Relaxed surfaces of KCa2Eu4La5 (P-3m1)

Miller indices refer to the conventional cell with roughly a = 3.8 Å, c = 38.5 Å. A slab's termination, or an adsorbate's site, needn't be the most stable one. Unless it was free, the lattice is the bulk crystal's, which may come from another functional.

A (01-15) slab (8 Ca, 16 Eu, 4 K and 20 La atoms, net moment 130.4 μB), relaxed in r2SCAN+rVV10 with the first 20 atoms held:
48
Lattice="3.8398 0 0 -1.9199 42.0116 0 0 0 27.3851" pbc="T T F"
Eu 1.92 27.424 11.368
La 0 24.156 11.569
La 1.92 20.939 11.748
La 0 17.716 11.931
La 1.92 14.492 12.113
La 0 11.275 12.292
Eu 1.92 8.008 12.493
Eu 0 4.699 12.712
Ca 1.92 1.26 12.987
K 1.92 39.38 13.457
Ca 0 35.488 13.928
Eu 1.92 32.049 14.203
Eu 0 28.74 14.422
La 1.92 25.472 14.623
La 0 22.255 14.802
La 1.92 19.032 14.984
La 0 15.808 15.166
La 1.92 12.591 15.346
Eu 0 9.324 15.547
Eu 1.92 6.015 15.766
Ca 0 32.984 7.859
Eu 1.92 29.546 8.095
Eu 0 26.049 8.356
La 1.92 22.886 8.734
La 0 19.764 8.878
La 1.92 16.552 9.051
La 0 13.325 9.187
La 1.92 10.167 9.424
Eu 0.001 6.85 9.549
K 0 37.58 9.463
Eu 1.92 3.233 9.746
Ca 1.92 41.739 9.99
Ca 1.92 34.076 10.928
Eu 0 30.707 11.034
Ca 0 2.616 16.072
Ca 1.92 36.936 16.978
K 0 40.922 17.003
Eu 0 33.464 17.189
Eu 1.919 29.889 17.372
La -0.001 26.565 17.491
La 1.92 23.418 17.732
La 0 20.196 17.863
La 1.92 16.99 18.038
La 0 13.882 18.176
Eu 1.92 10.735 18.566
Eu 0 7.302 18.717
Ca 1.92 3.94 19.071
K 0 0.487 20.671

A (01-13) slab (8 Ca, 16 Eu, 4 K and 20 La atoms, net moment 130.8 μB), relaxed in r2SCAN+rVV10 with the first 17 atoms held:
48
Lattice="3.8398 0 0 -1.9199 39.8503 0 0 0 28.386" pbc="T T F"
La 1.92 14.754 12.019
La 0 17.961 12.335
La 1.92 21.174 12.649
La 0 24.387 12.963
La 1.92 27.594 13.279
Eu 0 30.853 13.581
Eu 1.92 34.157 13.872
Ca 0 37.597 14.127
K 0 1.665 14.259
Ca 1.92 5.583 14.391
Eu 0 9.023 14.646
Eu 1.92 12.327 14.937
La 0 15.586 15.239
La 1.92 18.793 15.555
La 0 22.006 15.869
La 1.92 25.219 16.183
La 0 28.426 16.498
K 1.92 39.336 7.031
Ca 1.921 3.649 7.829
Eu 0.001 7.165 8.138
Eu 1.921 10.803 8.543
La 0 14.126 8.994
La 1.92 17.269 9.264
La 0.001 20.469 9.627
La 1.92 23.663 9.946
La -0.001 26.762 10.284
Eu 1.919 29.935 10.384
K 1.92 0.757 10.678
Eu 0 33.383 10.742
Ca 1.92 36.788 10.878
Ca 0 4.699 11.076
Eu 1.92 8.16 11.276
Eu 0 11.505 11.647
Eu 1.92 31.642 16.855
Eu 0 34.982 17.189
Ca 1.92 38.444 17.456
Ca -0.001 6.485 17.561
Eu 1.92 9.837 17.758
Eu 0.001 13.266 18.131
La 1.921 16.428 18.231
K 1.919 2.637 18.252
La 0 19.519 18.569
La 1.919 22.703 18.891
La 0 25.889 19.245
La 1.92 29.019 19.517
Eu 0 32.285 19.954
Eu 1.92 35.821 20.33
Ca 0 39.188 20.724

A (10-19) slab (8 Ca, 16 Eu, 4 K and 20 La atoms, net moment 133.5 μB), relaxed in r2SCAN+rVV10 with the first 21 atoms held:
48
Lattice="3.8398 0 0 1.9199 48.8284 0 0 0 25.5969" pbc="T T F"
Eu 3.84 8.022 10.862
La 3.84 11.815 10.998
La 3.84 15.564 11.101
La 3.84 19.319 11.208
La 3.84 23.073 11.315
La 3.84 26.823 11.418
Eu 3.84 30.616 11.554
Eu 3.84 34.444 11.718
Ca 3.84 38.384 11.969
K 3.84 42.714 12.522
Ca 3.84 47.044 13.075
Eu 1.92 2.156 13.326
Eu 1.92 5.984 13.49
La 1.92 9.776 13.626
La 1.92 13.526 13.729
La 1.92 17.281 13.836
La 1.92 21.035 13.943
La 1.92 24.785 14.045
Eu 1.92 28.577 14.182
Eu 1.92 32.406 14.346
Ca 1.92 36.346 14.596
Ca 1.92 2.4 7.839
Eu 1.92 6.31 8.2
Eu 1.92 10.051 8.319
La 1.92 13.811 8.539
La 1.92 17.528 8.645
La 1.92 21.262 8.739
La 1.92 25.02 8.889
La 1.92 28.679 9.005
Eu 1.92 32.585 9.063
Eu 1.92 36.507 9.195
Ca 1.92 40.462 9.331
K 1.92 45.139 9.262
Ca 3.84 0.303 10.44
Eu 3.84 4.143 10.568
K 1.92 40.484 15.608
Ca 1.92 45.005 15.734
Eu 3.84 0.105 15.856
Eu 3.84 4.011 15.978
La 3.84 7.905 16.042
La 3.84 11.576 16.154
La 3.84 15.337 16.305
La 3.84 19.068 16.4
La 3.84 22.79 16.503
Eu 3.84 26.546 16.729
Eu 3.84 30.276 16.805
Ca 3.84 34.089 17.158
K 3.84 37.751 18.559

A (01-13) slab (8 Ca, 16 Eu, 4 K and 20 La atoms, net moment 130.4 μB), relaxed in r2SCAN+rVV10 with the first 17 atoms held:
48
Lattice="3.8398 0 0 -1.9199 39.8503 0 0 0 28.2157" pbc="T T F"
Ca 0 3.086 11.849
Eu 1.92 6.526 12.104
Eu 0 9.829 12.395
La 1.92 13.089 12.697
La 0 16.296 13.013
La 1.92 19.509 13.327
La 0 22.722 13.641
La 1.92 25.929 13.957
Eu 0 29.189 14.259
Eu 1.92 32.492 14.55
Ca 0 35.932 14.805
K 0 0 14.937
Ca 1.92 3.918 15.069
Eu 0 7.358 15.324
Eu 1.92 10.662 15.615
La 0 13.921 15.917
La 1.92 17.128 16.232
K 1.92 37.927 7.442
Eu 0 27.037 7.917
Eu 1.92 30.472 8.005
Ca 0 33.987 8.268
Ca 1.92 2.095 8.572
Eu 0 5.569 8.935
Eu 1.92 9.146 9.293
La 0 12.44 9.697
La 1.92 15.592 9.928
La 0 18.794 10.284
La 1.92 22.051 10.523
La 0 25.114 11.027
Eu 1.92 28.269 11.001
Eu 0 31.58 11.176
K 0 38.868 11.251
Ca 1.92 35 11.495
La 0 20.318 16.417
La 1.92 23.558 16.846
La 0 26.676 17.07
Eu 1.92 29.936 17.369
Eu 0 33.343 17.81
Ca 1.92 36.86 18.015
Ca 0 4.797 18.256
Eu 1.92 8.172 18.448
K 1.92 0.921 18.824
Eu 0 11.604 18.801
La 1.92 14.768 18.953
La 0 17.889 19.233
La 1.92 21.03 19.457
La 0 24.268 19.901
La 1.92 27.295 20.012

A (01-13) slab (12 Ca, 24 Eu, 6 K and 30 La atoms, net moment 193.5 μB), relaxed in r2SCAN+rVV10 with the first 17 atoms held:
72
Lattice="3.8398 0 0 -1.9199 39.8503 0 0 0 34.6546" pbc="T T F"
Ca 1.92 3.918 15.069
Eu 0 7.358 15.324
Eu 1.92 10.662 15.615
La 0 13.921 15.917
La 1.92 17.128 16.232
La 0 20.341 16.546
La 1.92 23.555 16.861
La 0 26.761 17.176
Eu 1.92 30.021 17.478
Eu 0 33.324 17.769
Ca 1.92 36.765 18.024
K 1.92 0.832 18.156
Ca 0 4.75 18.288
Eu 1.92 8.191 18.543
Eu 0 11.494 18.834
La 1.92 14.754 19.136
La 0 17.961 19.452
K 1.92 37.932 7.122
Eu 0 27.025 7.991
Eu 1.92 30.469 8.007
Ca 0 34.014 8.221
Ca 1.921 2.124 8.375
Eu 0.001 5.6 8.825
Eu 1.922 9.208 9.259
La 0.003 12.518 9.73
La 1.92 15.64 9.974
La 0.001 18.861 10.396
La 1.919 22.094 10.585
K -0.001 38.814 10.917
Eu 1.919 28.296 11.04
La -0.003 25.156 11.127
Eu -0.001 31.611 11.158
Ca 1.919 35.024 11.444
Ca 0.001 3.036 11.683
Eu 1.921 6.522 11.984
Eu 0.001 9.887 12.367
La 1.922 13.157 12.769
La 0 16.354 13.06
La 1.92 19.603 13.442
La 0 22.742 13.697
La 1.919 25.97 14.094
Eu -0.001 29.259 14.236
Eu 1.919 32.482 14.463
K 1.919 39.764 14.565
Ca 0 35.916 14.721
La 1.919 21.126 19.664
La 0 24.379 20.014
La 1.918 27.512 20.261
Eu -0.001 30.933 20.623
Eu 1.919 34.191 21.046
Ca 0 37.639 21.389
Ca 1.92 5.589 21.516
Eu 0.001 8.982 21.883
K 0.001 1.787 21.967
Eu 1.921 12.282 22.152
La 0.001 15.552 22.315
La 1.92 18.794 22.59
La -0.001 21.938 22.717
La 1.92 25.198 23.203
La -0.002 28.321 23.373
Eu 1.919 31.575 23.758
Eu -0.001 34.958 24.331
Ca 0 6.341 24.744
Ca 1.919 38.467 24.662
Eu 1.92 9.768 24.996
Eu 0.001 13.266 25.284
La 1.921 16.444 25.355
La 0 19.562 25.592
La 1.919 22.68 25.757
K 1.92 2.501 25.864
La -0.001 25.946 26.253
La 1.917 28.955 26.341

A (01-12) slab (8 Ca, 16 Eu, 4 K and 20 La atoms, net moment 131.5 μB), relaxed in r2SCAN+rVV10 with the first 26 atoms held:
48
Lattice="3.8398 0 0 0 39.1505 0 0 0 31.1178" pbc="T T F"
Eu 0 11.135 12.196
Eu 1.92 29.71 12.368
La 1.92 14.358 12.765
Eu 0 32.979 12.93
La 0 17.529 13.343
Ca 1.92 36.386 13.467
K 0 1.13 13.92
La 1.92 20.705 13.92
Ca 1.92 5.024 14.374
La 0 23.882 14.498
Eu 0 8.432 14.911
La 1.92 27.052 15.076
Eu 1.92 11.7 15.473
Eu 0 30.275 15.645
La 0 14.923 16.042
Eu 1.92 33.543 16.207
La 1.92 18.093 16.62
Ca 0 36.951 16.744
K 1.92 1.695 17.197
La 0 21.27 17.197
Ca 0 5.589 17.651
La 1.92 24.446 17.775
Eu 1.92 8.996 18.188
La 0 27.616 18.353
Eu 0 12.265 18.75
Eu 1.92 30.84 18.922
Ca 1.92 3.712 7.765
Eu 0 7.104 8.332
Eu 1.92 10.682 9.036
La 0 13.944 9.711
K 1.92 0.14 9.956
La 1.92 17.076 10.223
La 0 20.252 10.849
Ca 0 4.303 11.017
La 1.92 23.428 11.436
Eu 1.92 7.787 11.528
La 0 26.5 12.018
La 1.92 15.475 19.1
Eu 0 34.188 19.59
La 0 18.547 19.682
Ca 1.92 37.672 20.101
La 1.92 21.723 20.269
La 0 24.899 20.894
K 0 2.684 21.162
La 1.92 28.031 21.407
Eu 0 31.293 22.082
Eu 1.92 34.871 22.786
Ca 0 38.263 23.353

A (10-17) slab (8 Ca, 16 Eu, 4 K and 20 La atoms, net moment 126.3 μB), relaxed in r2SCAN+rVV10 with the first 17 atoms held:
48
Lattice="3.8398 0 0 1.9199 45.0595 0 0 0 26.722" pbc="T T F"
Eu 3.84 31.599 11.283
Eu 3.84 27.777 11.567
La 3.84 23.995 11.874
La 3.84 20.259 12.209
La 3.84 16.517 12.541
La 3.84 12.776 12.872
La 3.84 9.04 13.208
Eu 3.84 5.257 13.515
Eu 3.84 1.436 13.798
Ca 1.92 33.823 13.92
K 1.92 38.188 13.964
Ca 1.92 42.553 14.009
Eu 1.92 29.881 14.13
Eu 1.92 26.06 14.414
La 1.92 22.277 14.721
La 1.92 18.541 15.056
La 1.92 14.8 15.388
K 1.92 42.053 7.341
Eu 3.84 8.945 7.906
Eu 3.84 5.041 8.035
Ca 1.92 37.31 8.091
Ca 3.84 1.109 8.182
Eu 1.92 33.364 8.528
Eu 1.92 29.462 8.847
La 1.92 25.488 9.309
La 1.92 21.896 9.542
La 1.92 18.185 9.924
La 1.92 14.428 10.147
Eu 1.92 7.066 10.452
La 1.92 10.767 10.582
K 3.84 40.116 10.731
Eu 1.92 3.218 10.836
Ca 3.84 35.637 10.998
Ca 3.84 44.327 10.994
La 1.92 11.144 15.589
La 1.92 7.399 15.876
Eu 1.92 3.61 16.333
Eu 3.84 44.76 16.596
Ca 3.84 32.018 16.733
Eu 3.84 28.095 16.856
Ca 3.84 40.787 16.859
Eu 3.84 24.31 17.209
La 3.84 20.58 17.335
K 3.84 36.193 17.402
La 3.84 16.886 17.72
La 3.84 13.175 18.003
La 3.84 9.477 18.247
La 3.84 5.966 18.487

A (01-11) slab (8 Ca, 16 Eu, 4 K and 20 La atoms, net moment 129 μB), relaxed in r2SCAN+rVV10 with the first 18 atoms held:
48
Lattice="3.8398 0 0 -1.9199 38.7245 0 0 0 28.1427" pbc="T T F"
Ca 0 4.127 11.946
La 1.92 16.674 11.978
Eu 0 28.895 12.037
Eu 1.92 7.477 12.77
La 0 19.791 12.822
Eu 1.92 32.104 12.873
Eu 0 10.686 13.606
La 1.92 22.907 13.665
Ca 0 35.454 13.697
La 1.92 13.85 14.446
K 0 0.571 14.478
La 0 26.017 14.51
Ca 1.92 4.413 15.26
La 0 16.96 15.291
Eu 1.92 29.181 15.35
Eu 0 7.763 16.083
La 1.92 20.076 16.135
Eu 0 32.389 16.186
K 1.92 38.448 7.007
La 1.92 13.496 8.217
La 0 25.15 8.321
Ca 1.92 3.651 8.585
Eu 1.92 28.305 8.736
La 0 16.46 8.831
Eu 0 7.118 9.389
Eu 0 31.774 9.629
La 1.92 19.617 9.652
Ca 1.92 35.154 10.337
Eu 1.92 10.451 10.396
La 0 22.64 10.621
K 1.92 0.26 10.819
La 0 13.617 11.231
La 1.92 25.718 11.327
La 0 23.125 16.807
Eu 1.92 11.074 16.943
Ca 1.92 35.772 17.093
La 0 14.2 17.532
La 1.92 26.13 17.528
La 1.92 17.258 18.509
K 1.92 0.96 18.572
Ca 0 4.945 18.597
Eu 0 29.265 18.576
La 0 20.443 19.281
Eu 1.92 8.311 19.434
Eu 1.92 32.668 19.454
La 1.92 23.534 19.849
Eu 0 11.549 20.159
Ca 0 35.94 20.412

A (01-15) slab (8 Ca, 16 Eu, 4 K and 20 La atoms, net moment 130.2 μB), relaxed in r2SCAN+rVV10 with the first 18 atoms held:
48
Lattice="3.8398 0 0 -1.9199 42.0116 0 0 0 27.6363" pbc="T T F"
La 1.92 14.492 11.619
La 0 11.275 11.798
Eu 1.92 8.008 11.999
Eu 0 4.699 12.218
Ca 1.92 1.26 12.493
K 1.92 39.38 12.963
Ca 0 35.488 13.434
Eu 1.92 32.049 13.709
Eu 0 28.74 13.928
La 1.92 25.472 14.129
La 0 22.255 14.308
La 1.92 19.032 14.49
La 0 15.808 14.672
La 1.92 12.591 14.852
Eu 0 9.324 15.053
Eu 1.92 6.015 15.272
Ca 0 2.576 15.547
K 0 40.696 16.017
Eu 0 26.362 8.058
La 1.92 23.042 8.198
La 0 19.855 8.427
La 1.92 16.628 8.612
La 0 13.348 8.689
La 1.92 10.197 8.928
Eu 0 6.864 9.049
Eu 1.92 3.264 9.233
K 0 37.755 9.287
Ca 1.92 41.784 9.483
Ca 1.92 33.964 10.408
Eu 0 30.479 10.455
Eu 1.92 27.331 11.049
La 0 24.175 11.1
La 1.92 20.961 11.297
La 0 17.756 11.519
Ca 1.92 36.818 16.536
Eu 0 33.406 16.613
La 0 26.614 17.038
Eu 1.92 30.004 17.058
La 1.92 23.441 17.248
La 0 20.206 17.37
La 1.92 16.988 17.551
La 0 13.882 17.668
Eu 1.92 10.735 18.07
Eu 0 7.271 18.227
Ca 1.92 3.889 18.572
Eu 1.92 34.457 19.58
Ca 0 38 19.634
K 0 0.067 19.733

A (10-17) slab (8 Ca, 16 Eu, 4 K and 20 La atoms, net moment 133.6 μB), relaxed in r2SCAN+rVV10 with the first 16 atoms held:
48
Lattice="3.8398 0 0 1.9199 45.0595 0 0 0 26.9072" pbc="T T F"
La 1.92 15.406 11.468
La 1.92 11.67 11.803
La 1.92 7.928 12.135
La 1.92 4.187 12.467
La 1.92 0.451 12.802
Eu 3.84 41.728 13.109
Eu 3.84 37.906 13.393
Ca 3.84 25.234 13.515
K 3.84 29.599 13.559
Ca 3.84 33.964 13.603
Eu 3.84 21.292 13.725
Eu 3.84 17.47 14.009
La 3.84 13.688 14.316
La 3.84 9.952 14.651
La 3.84 6.21 14.982
La 3.84 2.469 15.314
K 3.84 33.657 6.936
Ca 3.84 28.806 7.66
Ca 3.84 37.74 7.927
Eu 3.84 24.851 8.005
Eu 3.84 20.883 8.334
La 3.84 16.945 8.815
La 3.84 13.317 9.163
La 3.84 9.567 9.456
La 3.84 5.848 9.798
La 3.84 2.132 10.117
K 1.92 31.567 10.296
Eu 1.92 43.38 10.306
Ca 1.92 27.061 10.537
Ca 1.92 35.787 10.596
Eu 1.92 23.078 10.715
Eu 1.92 39.644 10.739
Eu 1.92 19.215 11.044
La 1.92 43.898 15.594
Eu 1.92 40.047 16.025
Eu 1.92 19.521 16.416
Ca 1.92 23.414 16.359
Eu 1.92 36.158 16.396
Ca 1.92 32.205 16.506
Eu 1.92 15.762 16.769
La 1.92 11.996 16.993
K 1.92 27.588 17.068
La 1.92 8.288 17.32
La 1.92 4.584 17.658
La 1.92 0.852 17.962
La 3.84 42.312 18.248
Eu 3.84 38.384 18.745
Eu 3.84 34.5 19.068

A (10-14) slab (8 Ca, 16 Eu, 4 K and 20 La atoms, net moment 128.4 μB), relaxed in r2SCAN+rVV10 with the first 32 atoms held:
48
Lattice="3.8398 0 0 0 40.81 0 0 0 33.2119" pbc="T T F"
Eu 0 7.431 12.056
Ca 1.92 33.281 12.761
La 1.92 13.564 12.998
Eu 0 3.753 13.133
Eu 1.92 29.47 13.792
La 0 19.659 13.927
La 1.92 9.981 14.107
Ca 0 40.752 14.164
Eu 1.92 25.793 14.869
La 0 16.07 15.034
K 0 36.475 15.034
Eu 1.92 6.347 15.199
Ca 0 32.197 15.904
La 1.92 22.158 15.961
La 0 12.48 16.142
Eu 1.92 2.669 16.277
Eu 0 28.386 16.935
La 1.92 18.575 17.07
La 0 8.897 17.251
Ca 1.92 39.668 17.308
Eu 0 24.709 18.012
La 1.92 14.986 18.178
K 1.92 35.391 18.178
Eu 0 5.263 18.343
Ca 1.92 31.113 19.048
La 0 21.074 19.104
La 1.92 11.397 19.285
Eu 0 1.586 19.42
Eu 1.92 27.302 20.079
La 0 17.491 20.214
Ca 0 38.584 20.451
Eu 1.92 23.625 21.156
La 1.92 12.265 8.355
Eu 1.92 8.636 9.046
Eu 1.92 4.931 10.08
La 0 14.714 10.082
Ca 1.92 1.123 11.034
La 0 11.074 11.11
K 1.92 37.729 11.279
La 1.92 17.138 12.126
La 0 13.918 21.086
K 0 34.136 21.933
La 1.92 19.982 22.102
Ca 0 29.933 22.178
La 1.92 16.341 23.13
Eu 0 26.124 23.132
Eu 0 22.42 24.165
La 0 18.791 24.857

A (10-10) slab (8 Ca, 16 Eu, 4 K and 20 La atoms, net moment 130.1 μB), relaxed in r2SCAN+rVV10 with the first 32 atoms held:
48
Lattice="3.8398 0 0 0 38.5815 0 0 0 32.2666" pbc="T T F"
Ca 0 3.76 12.254
La 0 13.233 12.254
La 0 22.323 12.254
Eu 0 31.554 12.254
Eu 1.92 7.027 13.362
La 1.92 16.258 13.362
La 1.92 25.349 13.362
Ca 1.92 34.821 13.362
K 0 0 14.471
Eu 0 10.153 14.471
La 0 19.291 14.471
Eu 0 28.429 14.471
Ca 1.92 3.76 15.579
La 1.92 13.233 15.579
La 1.92 22.323 15.579
Eu 1.92 31.554 15.579
Eu 0 7.027 16.688
La 0 16.258 16.688
La 0 25.349 16.688
Ca 0 34.821 16.688
K 1.92 0 17.796
Eu 1.92 10.153 17.796
La 1.92 19.291 17.796
Eu 1.92 28.429 17.796
Ca 0 3.76 18.904
La 0 13.233 18.904
La 0 22.323 18.904
Eu 0 31.554 18.904
Eu 1.92 7.027 20.013
La 1.92 16.258 20.013
La 1.92 25.349 20.013
Ca 1.92 34.821 20.013
Eu 0 10.29 7.988
Ca 1.92 3.89 8.948
La 1.92 13.331 9.139
Eu 0 7.073 10.085
La 0 16.332 10.195
K 1.92 38.505 10.46
Eu 1.92 10.175 11.119
La 1.92 19.317 11.34
La 0 19.264 20.927
Eu 0 28.406 21.148
K 0 0.076 21.807
La 1.92 22.249 22.071
Eu 1.92 31.508 22.182
La 0 25.251 23.128
Ca 0 34.691 23.319
Eu 1.92 28.292 24.278
